Relaxed surfaces of Ba2Pa2O7 (Fd-3m)

Miller indices refer to the conventional cell with roughly a = 11.6 Å. A slab's termination, or an adsorbate's site, needn't be the most stable one. Unless it was free, the lattice is the bulk crystal's, which may come from another functional.

A (331) slab (16 Ba, 56 O and 16 Pa atoms), relaxed in r2SCAN with the first 32 atoms held:
88
Lattice="8.2043 0 0 4.1022 17.881 0 0 0 26.2912" pbc="T T F"
O 2.051 5.176 11.227
O 6.153 4.514 11.383
O 3.621 11.183 11.424
O 8.686 11.183 11.424
O 2.051 1.69 12.049
Pa 4.102 0.941 12.225
Pa 8.204 0.941 12.225
Ba 6.153 9.882 12.225
Pa 10.255 9.882 12.225
O 6.153 0.192 12.402
O 3.621 8.58 13.027
O 8.686 8.58 13.027
O 6.153 15.25 13.068
O 10.255 14.587 13.224
O 4.583 2.713 13.421
O 7.723 2.713 13.421
Ba 2.051 4.235 13.556
Pa 6.153 4.235 13.556
Ba 4.102 13.175 13.556
Ba 8.204 13.175 13.556
O 4.583 5.757 13.692
O 7.723 5.757 13.692
O 6.153 11.764 13.889
O 10.255 11.101 14.045
O 4.583 17.771 14.086
O 7.723 17.771 14.086
O 6.153 8.278 14.711
Pa 4.102 7.529 14.887
Pa 8.204 7.529 14.887
Pa 6.153 16.469 14.887
Ba 10.255 16.469 14.887
O 2.051 6.78 15.064
O 2.051 1.251 7.94
O 3.641 7.841 8.125
O 8.666 7.841 8.125
Ba 6.153 8.973 8.239
Pa 10.255 8.977 8.278
Ba 4.249 17.702 8.342
Ba 8.058 17.702 8.342
O 3.635 10.692 8.378
O 8.671 10.692 8.378
O 10.255 16.717 8.56
O 6.153 15.759 8.91
O 4.597 4.388 8.981
O 7.71 4.388 8.981
Ba 2.051 3.293 9.425
O 10.255 13.021 9.444
Pa 6.153 3.313 9.581
O 6.153 11.61 9.579
Pa 4.058 12.263 9.615
Pa 8.248 12.263 9.615
O 4.58 1.839 10.333
O 7.726 1.839 10.333
O 6.153 8.168 10.395
O 2.051 8.711 10.446
Ba 4.115 6.47 10.7
Ba 8.191 6.47 10.7
O 4.517 13.914 10.775
O 7.789 13.914 10.775
Pa 6.153 15.537 10.888
Ba 10.255 15.594 10.853
O 4.547 16.994 11.033
O 7.76 16.994 11.033
O 6.153 3.876 15.678
O 4.468 14.968 15.814
O 7.838 14.968 15.814
O 2.051 3.413 15.981
O 3.579 9.44 16.117
O 8.727 9.44 16.117
Ba 6.153 10.74 16.053
O 3.846 12.243 16.087
O 8.461 12.243 16.087
Pa 10.255 10.839 16.179
Ba 4.133 1.844 16.294
Ba 8.173 1.844 16.294
O 6.153 0.535 16.371
O 6.153 17.535 16.496
O 4.577 6.531 16.649
O 7.73 6.531 16.649
O 10.255 14.925 17.27
Pa 3.919 13.845 17.384
Pa 8.388 13.845 17.384
Pa 6.153 5.079 17.486
Ba 2.051 5.155 17.477
O 6.153 13.444 17.786
O 10.255 12.49 17.963
O 4.57 4.083 18.144
O 7.737 4.083 18.144

A (331) slab (16 Ba, 56 O and 16 Pa atoms), relaxed in r2SCAN with the first 32 atoms held:
88
Lattice="8.2043 0 0 4.1022 17.881 0 0 0 26.2912" pbc="T T F"
O 2.051 5.176 11.227
O 6.153 4.514 11.383
O 3.621 11.183 11.424
O 8.686 11.183 11.424
O 2.051 1.69 12.049
Pa 4.102 0.941 12.225
Pa 8.204 0.941 12.225
Ba 6.153 9.882 12.225
Pa 10.255 9.882 12.225
O 6.153 0.192 12.402
O 3.621 8.58 13.027
O 8.686 8.58 13.027
O 6.153 15.25 13.068
O 10.255 14.587 13.224
O 4.583 2.713 13.421
O 7.723 2.713 13.421
Ba 2.051 4.235 13.556
Pa 6.153 4.235 13.556
Ba 4.102 13.175 13.556
Ba 8.204 13.175 13.556
O 4.583 5.757 13.692
O 7.723 5.757 13.692
O 6.153 11.764 13.889
O 10.255 11.101 14.045
O 4.583 17.771 14.086
O 7.723 17.771 14.086
O 6.153 8.278 14.711
Pa 4.102 7.529 14.887
Pa 8.204 7.529 14.887
Pa 6.153 16.469 14.887
Ba 10.255 16.469 14.887
O 2.051 6.78 15.064
O 2.051 1.299 7.929
O 3.641 7.84 8.125
O 8.665 7.84 8.125
Ba 6.153 8.973 8.238
Pa 10.255 8.975 8.279
Ba 4.271 17.691 8.341
Ba 8.035 17.691 8.341
O 3.634 10.693 8.378
O 8.672 10.693 8.378
O 10.255 16.798 8.573
O 6.153 15.744 8.909
O 4.601 4.389 8.982
O 7.706 4.389 8.982
Ba 2.051 3.305 9.42
O 10.255 13.03 9.432
Pa 6.153 3.308 9.581
O 6.153 11.614 9.577
Pa 4.057 12.262 9.616
Pa 8.25 12.262 9.616
O 4.575 1.841 10.337
O 7.731 1.841 10.337
O 6.153 8.169 10.392
O 2.051 8.711 10.445
Ba 4.119 6.469 10.701
Ba 8.187 6.469 10.701
O 4.512 13.915 10.776
O 7.794 13.915 10.776
Pa 6.153 15.531 10.893
Ba 10.255 15.603 10.854
O 4.55 16.99 11.029
O 7.756 16.99 11.029
O 6.153 3.875 15.677
O 4.468 14.971 15.807
O 7.839 14.971 15.807
O 2.051 3.411 15.981
O 3.579 9.437 16.115
O 8.727 9.437 16.115
Ba 6.153 10.741 16.055
O 3.846 12.242 16.083
O 8.46 12.242 16.083
Pa 10.255 10.84 16.18
Ba 4.13 1.846 16.293
Ba 8.176 1.846 16.293
O 6.153 0.54 16.369
O 6.153 17.543 16.492
O 4.577 6.529 16.649
O 7.73 6.529 16.649
O 10.255 14.928 17.276
Pa 3.919 13.845 17.381
Pa 8.387 13.845 17.381
Pa 6.153 5.078 17.486
Ba 2.051 5.157 17.477
O 6.153 13.447 17.782
O 10.255 12.486 17.957
O 4.569 4.081 18.141
O 7.737 4.081 18.141

A (110) slab (12 Ba, 42 O and 12 Pa atoms), relaxed in r2SCAN:
66
Lattice="8.2043 0 0 0 11.6027 0 0 0 28.1065" pbc="T T F"
Ba 2.051 3.706 7.705
O 2.051 10.826 7.668
Pa 2.051 8.918 8.083
O 4.183 4.626 8.294
O 8.123 4.626 8.294
O 0.592 7.572 8.503
O 3.51 7.572 8.503
Pa 4.113 5.83 9.893
Pa 8.194 5.83 9.893
O 2.051 4.951 9.975
Ba 4.229 0.031 10.113
Ba 8.077 0.031 10.113
O 6.153 6.507 10.077
O 2.051 9.657 10.091
O 6.153 10.417 10.062
O 6.153 1.899 10.21
O 4.515 4.306 11.502
O 7.792 4.306 11.502
O 0.486 7.253 11.552
O 3.616 7.253 11.552
Ba 6.153 8.617 11.923
Pa 6.153 2.896 11.952
Pa 2.051 8.676 12.038
Ba 2.051 3.009 12.061
O 4.451 1.433 12.452
O 7.855 1.433 12.452
O 0.466 10.151 12.471
O 3.637 10.151 12.471
Pa 0.009 0.016 14.053
Pa 4.093 0.016 14.053
O 2.051 0.805 14.053
O 6.153 3.637 14.053
O 2.051 4.232 14.053
Ba 4.155 5.797 14.053
Ba 8.152 5.797 14.053
O 6.153 7.279 14.053
O 2.051 7.853 14.053
O 6.153 10.909 14.053
O 0.466 10.151 15.635
O 3.637 10.151 15.635
O 4.451 1.433 15.654
O 7.855 1.433 15.654
Ba 2.051 3.009 16.046
Pa 2.051 8.676 16.068
Pa 6.153 2.896 16.155
Ba 6.153 8.617 16.183
O 4.515 4.306 16.605
O 7.792 4.306 16.605
O 0.486 7.253 16.555
O 3.616 7.253 16.555
O 6.153 1.899 17.896
Ba 4.229 0.031 17.993
Ba 8.077 0.031 17.993
O 6.153 6.507 18.03
O 2.051 9.657 18.015
O 6.153 10.417 18.044
O 2.051 4.951 18.132
Pa 4.113 5.83 18.214
Pa 8.194 5.83 18.214
O 0.592 7.572 19.603
O 3.51 7.572 19.603
O 4.183 4.626 19.813
O 8.123 4.626 19.813
Pa 2.051 8.918 20.023
Ba 2.051 3.706 20.402
O 2.051 10.826 20.439

A (111) slab (16 Ba, 56 O and 16 Pa atoms), relaxed in r2SCAN with the first 38 atoms held:
88
Lattice="8.2043 0 0 0 14.2103 0 0 0 29.1976" pbc="T T F"
Ba 2.051 1.184 12.48
Pa 6.153 1.184 12.48
Pa 0 4.737 12.48
Pa 4.102 4.737 12.48
Pa 2.051 8.289 12.48
Ba 6.153 8.289 12.48
Pa 0 11.842 12.48
Pa 4.102 11.842 12.48
O 2.051 4.108 12.924
O 0.481 6.827 12.924
O 3.621 6.827 12.924
O 6.153 11.214 12.924
O 4.583 13.932 12.924
O 7.723 13.932 12.924
O 6.153 1.74 14.599
O 4.583 4.459 14.599
O 7.723 4.459 14.599
O 2.051 8.845 14.599
O 0.481 11.564 14.599
O 3.621 11.564 14.599
O 2.051 1.184 14.992
O 6.153 8.289 14.992
Ba 0 0 15.829
Ba 4.102 0 15.829
Ba 2.051 3.553 15.829
Pa 6.153 3.553 15.829
Ba 0 7.105 15.829
Ba 4.102 7.105 15.829
Pa 2.051 10.658 15.829
Ba 6.153 10.658 15.829
O 2.051 5.921 16.667
O 6.153 13.026 16.667
O 4.583 2.646 17.06
O 7.723 2.646 17.06
O 6.153 5.365 17.06
O 0.481 9.751 17.06
O 3.621 9.751 17.06
O 2.051 12.47 17.06
O 7.565 13.801 8.075
O 2.038 4.101 8.168
O 3.56 6.789 8.174
O 2.195 10.67 8.286
O 6.223 3.561 8.423
Ba 0.053 2.443 9.067
Ba 4.085 2.569 9.116
Pa 2.101 5.836 9.124
Ba 4 9.255 9.115
Ba 1.867 12.953 9.102
Ba 6 5.85 9.164
Pa 6.192 13.087 9.19
Ba 0.218 9.531 9.262
O 6.319 8.378 9.669
O 2.207 1.056 9.824
O 4.684 12.183 10.224
O 6.094 0.627 10.295
O 7.693 12.036 10.285
O 3.676 4.978 10.38
O 0.443 5.056 10.361
O 1.991 7.778 10.37
O 2.057 12.436 11.949
O 4.598 2.627 11.995
O 7.726 2.614 11.981
O 6.148 5.401 11.995
O 0.47 9.778 11.988
O 3.651 9.784 11.961
O 3.802 0.239 18.417
O 0.298 0.198 18.455
O 2.037 2.997 18.475
O 6.258 10.19 18.553
O 4.474 7.323 18.71
O 7.734 7.464 18.7
Pa 0.076 2.246 19.15
Ba 2.038 5.917 19.135
Ba 6.14 13.008 19.105
Pa 4.001 2.234 19.15
Pa 4.107 9.499 19.241
Pa 8.168 9.518 19.166
Pa 2.051 13.206 19.178
Pa 6.114 5.86 19.255
O 7.884 4.216 19.528
O 3.554 11.827 19.548
O 6.164 1.672 19.56
O 4.388 4.205 19.57
O 1.887 8.874 19.574
O 0.466 11.621 19.568
O 2.078 0.936 20.224
O 4.897 9.403 20.917
O 6.255 6.313 21.032

A (100) slab (8 Ba, 28 O and 8 Pa atoms), relaxed in r2SCAN with the first 15 atoms held:
44
Lattice="8.2043 0 0 0 8.2043 0 0 0 27.4027" pbc="T T F"
Ba 2.051 2.051 12.251
Pa 6.153 2.051 12.251
Ba 2.051 6.153 12.251
Pa 6.153 6.153 12.251
O 6.153 4.102 13.021
O 4.583 1.57 13.701
O 7.723 1.57 13.701
O 2.051 4.102 13.701
O 4.583 6.635 13.701
O 7.723 6.635 13.701
O 2.051 0 14.382
Pa 0 0 15.152
Pa 4.102 0 15.152
Ba 0 4.102 15.152
Ba 4.102 4.102 15.152
O 5.192 4.102 8.314
O 6.586 0 8.505
O 1.679 2.759 8.674
O 1.679 5.445 8.674
Ba 0.623 0 8.845
Ba 4.471 0 9.363
Pa 0.326 4.102 9.44
Pa 3.699 4.102 9.45
O 2.251 0 10.769
O 4.592 2.487 10.82
O 7.764 2.612 10.828
O 2.126 4.102 10.792
O 7.764 5.592 10.828
O 4.592 5.718 10.82
O 6.083 0 11.646
O 6.152 0 16.079
O 0.459 1.594 16.648
O 3.667 1.604 16.552
O 0.459 6.611 16.648
O 3.667 6.6 16.552
O 6.123 4.102 16.965
O 1.904 4.102 17.404
Ba 5.932 2.006 18
Ba 5.932 6.198 18
Pa 2.109 2.002 18.052
Pa 2.109 6.202 18.052
O 1.734 0 18.744
O 3.643 2.289 19.201
O 3.643 5.916 19.201

A (111) slab (24 Ba, 84 O and 24 Pa atoms), relaxed in r2SCAN with the first 57 atoms held:
132
Lattice="14.2103 0 0 7.1052 12.3065 0 0 0 29.1976" pbc="T T F"
Pa 2.368 0 12.48
Pa 9.474 0 12.48
Ba 5.921 2.051 12.48
Pa 13.026 2.051 12.48
Pa 2.368 4.102 12.48
Pa 9.474 4.102 12.48
Pa 5.921 6.153 12.48
Ba 13.026 6.153 12.48
Pa 9.474 8.204 12.48
Pa 16.579 8.204 12.48
Ba 5.921 10.255 12.48
Pa 13.026 10.255 12.48
O 11.564 0.481 12.924
O 8.845 2.051 12.924
O 11.564 3.621 12.924
O 4.459 4.583 12.924
O 15.95 6.153 12.924
O 4.459 7.723 12.924
O 11.564 8.686 12.924
O 8.845 10.255 12.924
O 11.564 11.825 12.924
O 2.091 0.481 14.599
O 13.582 2.051 14.599
O 2.091 3.621 14.599
O 9.196 4.583 14.599
O 6.477 6.153 14.599
O 9.196 7.723 14.599
O 16.301 8.686 14.599
O 13.582 10.255 14.599
O 16.301 11.825 14.599
O 5.921 2.051 14.992
O 13.026 6.153 14.992
O 5.921 10.255 14.992
Ba 4.737 0 15.829
Ba 11.842 0 15.829
Pa 1.184 2.051 15.829
Ba 8.289 2.051 15.829
Ba 4.737 4.102 15.829
Ba 11.842 4.102 15.829
Pa 8.289 6.153 15.829
Ba 15.395 6.153 15.829
Ba 4.737 8.204 15.829
Ba 11.842 8.204 15.829
Ba 8.289 10.255 15.829
Pa 15.395 10.255 15.829
O 10.658 2.051 16.667
O 3.553 6.153 16.667
O 10.658 10.255 16.667
O 0.278 0.481 17.06
O 2.997 2.051 17.06
O 14.488 3.621 17.06
O 7.383 4.583 17.06
O 10.102 6.153 17.06
O 7.383 7.723 17.06
O 14.488 8.686 17.06
O 17.207 10.255 17.06
O 14.488 11.825 17.06
O 11.56 0.496 8.172
O 8.861 2.055 8.172
O 4.449 4.596 8.171
O 18.659 7.712 8.172
O 8.861 10.253 8.171
O 11.56 11.811 8.172
O 15.369 2.097 8.452
O 8.342 6.154 8.452
O 15.368 10.21 8.453
Ba 7.083 0.025 8.969
Ba 3.587 2.059 8.962
Ba 7.096 4.07 8.964
Ba 7.095 8.238 8.962
Ba 17.796 10.248 8.969
Ba 21.292 12.282 8.964
Pa 10.577 1.911 9.138
Pa 3.714 6.154 9.137
Pa 10.577 10.396 9.137
Ba 14.289 3.967 9.331
Ba 10.502 6.154 9.331
Ba 14.288 8.339 9.33
O 13.026 6.153 9.682
O 5.92 2.053 9.986
O 5.923 10.255 9.986
O 9.698 0.388 10.415
O 12.496 2.147 10.397
O 9.821 3.691 10.397
O 16.763 4.609 10.398
O 5.473 6.153 10.417
O 16.762 7.694 10.396
O 9.82 8.618 10.398
O 12.493 10.159 10.396
O 9.697 11.919 10.417
O 14.478 0.485 12.09
O 3 2.064 12.092
O 14.46 3.672 12.07
O 7.391 4.576 12.09
O 10.16 6.155 12.07
O 7.393 7.732 12.092
O 14.459 8.634 12.067
O 17.21 10.241 12.084
O 14.474 11.821 12.084
O 11.996 4.369 18.367
O 7.836 2.181 18.59
O 14.938 6.125 18.562
O 12.045 7.795 18.562
O 19.286 11.979 18.59
O 4.773 0.478 18.681
O 5.133 8.475 18.681
O 5.047 3.575 18.909
O 7.678 10.26 18.909
Ba 10.629 2.001 19.046
Ba 3.539 6.128 19.048
Ba 10.642 10.231 19.048
Pa 14.129 0.074 19.115
Pa 3.474 2.04 19.121
Pa 7.21 4.068 19.115
Pa 14.043 4.22 19.101
Pa 10.843 6.067 19.101
Pa 7.135 8.13 19.121
Pa 14.176 8.145 19.105
Pa 7.09 0.007 19.187
Pa 17.777 10.246 19.187
O 2.07 3.58 19.534
O 9.171 7.685 19.534
O 16.323 11.864 19.499
O 1.957 0.487 19.591
O 13.51 2.144 19.592
O 9.312 4.568 19.592
O 6.548 6.04 19.591
O 16.176 8.547 19.559
O 13.524 10.078 19.559
O 12.815 5.788 20.227
O 6.63 0.905 20.792
O 18.784 10.297 20.792
